Relaxed structures: Ac4SiGeI4

Biaxial strain was applied to Ac4SiGeI4 in the (001) plane. Positive strain is tensile. Indices refer to the conventional cell of the ordered crystal (P2/m). On the hexagonal axes of the simpler crystal in which Si and Ge aren't told apart, (001) is of the type {0001}. The atoms and the rest of the lattice relaxed, so that the only stress is the imposed one.

Ac4SiGeI4 (P2/m), -1.2% biaxial strain in the (001) plane, relaxed in rev-vdW-DF2 (VASP):
{"group": "P2/m", "cell": {"a": 7.909, "b": 4.574, "c": 11.39, "beta": 103.31}, "sites": [["Ac", "2m", 0.3854, 0, 0.1575], ["Ac", "2n", 0.1135, 0.5, 0.8428], ["Ge", "1e", 0.5, 0.5, 0], ["I", "2m", 0.2163, 0, 0.6488], ["I", "2n", 0.2836, 0.5, 0.3516], ["Si", "1a", 0, 0, 0]]}

Ac4SiGeI4 (P2/m), +1.2% biaxial strain in the (001) plane, relaxed in rev-vdW-DF2 (VASP):
{"group": "P2/m", "cell": {"a": 8.101, "b": 4.686, "c": 11.193, "beta": 103.92}, "sites": [["Ac", "2m", 0.3854, 0, 0.1575], ["Ac", "2n", 0.1135, 0.5, 0.8428], ["Ge", "1e", 0.5, 0.5, 0], ["I", "2m", 0.2166, 0, 0.6503], ["I", "2n", 0.2832, 0.5, 0.3501], ["Si", "1a", 0, 0, 0]]}

Ac4SiGeI4 (P2/m), +2.4% biaxial strain in the (001) plane, relaxed in rev-vdW-DF2 (VASP):
{"group": "P2/m", "cell": {"a": 8.197, "b": 4.741, "c": 11.089, "beta": 104.23}, "sites": [["Ac", "2m", 0.3854, 0, 0.1576], ["Ac", "2n", 0.1135, 0.5, 0.8426], ["Ge", "1e", 0.5, 0.5, 0], ["I", "2m", 0.2168, 0, 0.651], ["I", "2n", 0.283, 0.5, 0.3493], ["Si", "1a", 0, 0, 0]]}

Ac4SiGeI4 (P2/m), +2.4% biaxial strain in the (001) plane, other dimensions held, relaxed in rev-vdW-DF2 (VASP):
{"group": "P2/m", "cell": {"a": 8.197, "b": 4.741, "c": 11.307, "beta": 103.93}, "sites": [["Ac", "2m", 0.3845, 0, 0.155], ["Ac", "2n", 0.1145, 0.5, 0.8452], ["Ge", "1e", 0.5, 0.5, 0], ["I", "2m", 0.2187, 0, 0.6561], ["I", "2n", 0.2811, 0.5, 0.3442], ["Si", "1a", 0, 0, 0]]}
